Relaxed structures: Cmcm ZrSi2(010) on Pm-3m Fe4N(100)

1 cell of ZrSi2(010) on 1 of Fe4N(100), with [100] along [010]; the film is strained by +3.4% and +2.9% in the plane and −2.0% along its normal. The learned potential PET-MAD placed the film on the substrate, for up to three pairs of terminations. DFT then relaxed up to 6 Å on each side of the interface, with the rest of the substrate held and the rest of the film rigid, and the same atoms of each slab alone.

The interface (16 Fe, 4 N, 8 Si and 4 Zr atoms), relaxed in r2SCAN+rVV10:
32
Lattice="3.7894 0 0 0 3.7894 0 0 0 40.32" pbc="T T F"
Fe 1.895 0 6.706
Fe 0 1.895 6.706
N 1.895 1.895 6.706
Fe 0 0 8.601
Fe 1.895 1.895 8.601
Fe 1.895 0 10.495
Fe 0 1.895 10.495
N 1.895 1.895 10.495
Fe 0 0 12.39
Fe 1.895 1.895 12.39
Fe 1.895 0 14.285
Fe 0 1.895 14.285
N 1.895 1.895 14.285
Fe 0 0.002 16.242
Fe 1.895 1.896 16.192
Fe 1.895 0.003 18.129
Fe 0.001 1.898 18.124
N 1.895 1.898 18.09
Fe 0.001 0.004 19.733
Fe 1.896 1.899 19.954
Si 1.896 0.005 21.358
Si 0.001 1.899 21.362
Zr 0.001 0.006 23.519
Si 1.896 1.901 24.266
Si 1.897 0.006 25.776
Zr 0.001 1.902 26.541
Si 3.788 0.008 28.643
Si 1.897 1.9 28.649
Zr 1.894 0.006 30.731
Si 3.788 1.9 31.583
Si 3.786 0.008 33.271
Zr 1.889 1.903 33.561

The strained slab of Cmcm ZrSi2(010) alone (8 Si and 4 Zr atoms), relaxed in r2SCAN+rVV10:
12
Lattice="3.7894 0 0 0 3.7894 0 0 0 25.6" pbc="T T F"
Si 0.003 1.897 6.658
Si 1.897 3.787 6.672
Zr 0.003 0 8.899
Si 1.897 1.895 9.528
Si 1.898 0 11.092
Zr 0.002 1.896 11.857
Si 3.789 0.002 13.959
Si 1.898 1.894 13.965
Zr 1.895 0 16.046
Si 0 1.894 16.898
Si 3.787 0.002 18.587
Zr 1.89 1.897 18.876

The interface (16 Fe, 4 N, 8 Si and 4 Zr atoms), relaxed in r2SCAN+rVV10:
32
Lattice="3.7894 0 0 0 3.7894 0 0 0 40.96" pbc="T T F"
Fe 1.895 0 6.684
Fe 0 1.895 6.684
N 1.895 1.895 6.684
Fe 0 0 8.579
Fe 1.895 1.895 8.579
Fe 1.895 0 10.473
Fe 0 1.895 10.473
N 1.895 1.895 10.473
Fe 0 0 12.368
Fe 1.895 1.895 12.368
Fe 1.895 0 14.263
Fe 0 1.895 14.263
N 1.895 1.895 14.263
Fe 0 0 16.145
Fe 1.895 1.895 16.154
Fe 1.896 0 18.034
Fe 0.001 1.895 18.036
N 1.896 1.895 18.046
Fe 0.002 0 19.907
Fe 1.897 1.895 19.972
Si 0.003 1.895 21.502
Zr 1.897 0 22.326
Si 0.002 0 24.425
Si 1.897 1.895 24.421
Zr 0.002 1.895 26.56
Si 1.898 0 27.321
Si 1.9 1.895 28.839
Zr 0.003 0.002 29.603
Si 1.902 0.003 31.747
Si 0.003 1.897 31.74
Zr 1.897 1.893 33.838
Si 0.003 3.786 34.27

The strained slab of Cmcm ZrSi2(010) alone (8 Si and 4 Zr atoms), relaxed in r2SCAN+rVV10:
12
Lattice="3.7894 0 0 0 3.7894 0 0 0 25.6" pbc="T T F"
Si 0.005 1.894 6.623
Zr 1.9 3.788 7.041
Si 0.005 3.788 9.144
Si 1.9 1.894 9.155
Zr 0.006 1.894 11.279
Si 1.901 3.788 12.041
Si 1.903 1.894 13.558
Zr 0.007 0.001 14.323
Si 1.905 0.002 16.467
Si 0.006 1.895 16.459
Zr 1.9 1.892 18.557
Si 0.006 3.785 18.989

The interface (16 Fe, 4 N, 8 Si and 4 Zr atoms), relaxed in r2SCAN+rVV10:
32
Lattice="3.7894 0 0 0 3.7894 0 0 0 40.96" pbc="T T F"
Fe 1.895 0 6.653
Fe 0 1.895 6.653
N 1.895 1.895 6.653
Fe 0 0 8.548
Fe 1.895 1.895 8.548
Fe 1.895 0 10.442
Fe 0 1.895 10.442
N 1.895 1.895 10.442
Fe 0 0 12.337
Fe 1.895 1.895 12.337
Fe 1.895 0 14.232
Fe 0 1.895 14.232
N 1.895 1.895 14.232
Fe 1.895 1.892 16.123
Fe 0 3.788 16.127
Fe 1.896 0 17.992
Fe 0.002 1.893 18.04
N 1.896 1.895 18.017
Fe 0.003 0.005 19.875
Fe 1.899 1.901 19.936
Si 1.899 0.007 21.571
Zr 0.005 1.904 22.095
Si 1.902 1.927 24.149
Zr 0.008 0.029 24.989
Si 1.905 0.03 27.087
Si 0.006 1.928 27.081
Zr 1.902 1.925 29.19
Si 0.008 0.03 29.952
Si 0.006 1.923 31.492
Zr 1.899 0.027 32.188
Si 0.001 0.02 34.319
Si 1.904 1.929 34.318

The strained slab of Cmcm ZrSi2(010) alone (8 Si and 4 Zr atoms), relaxed in r2SCAN+rVV10:
12
Lattice="3.7894 0 0 0 3.7894 0 0 0 25.6" pbc="T T F"
Zr 0.009 1.93 6.699
Si 1.903 0.035 6.974
Si 1.904 1.929 8.692
Zr 0.009 0.034 9.532
Si 1.905 0.032 11.642
Si 0.007 1.93 11.636
Zr 1.903 1.928 13.746
Si 0.009 0.033 14.508
Si 0.007 1.925 16.047
Zr 1.9 0.029 16.743
Si 0.002 0.022 18.875
Si 1.905 1.931 18.873
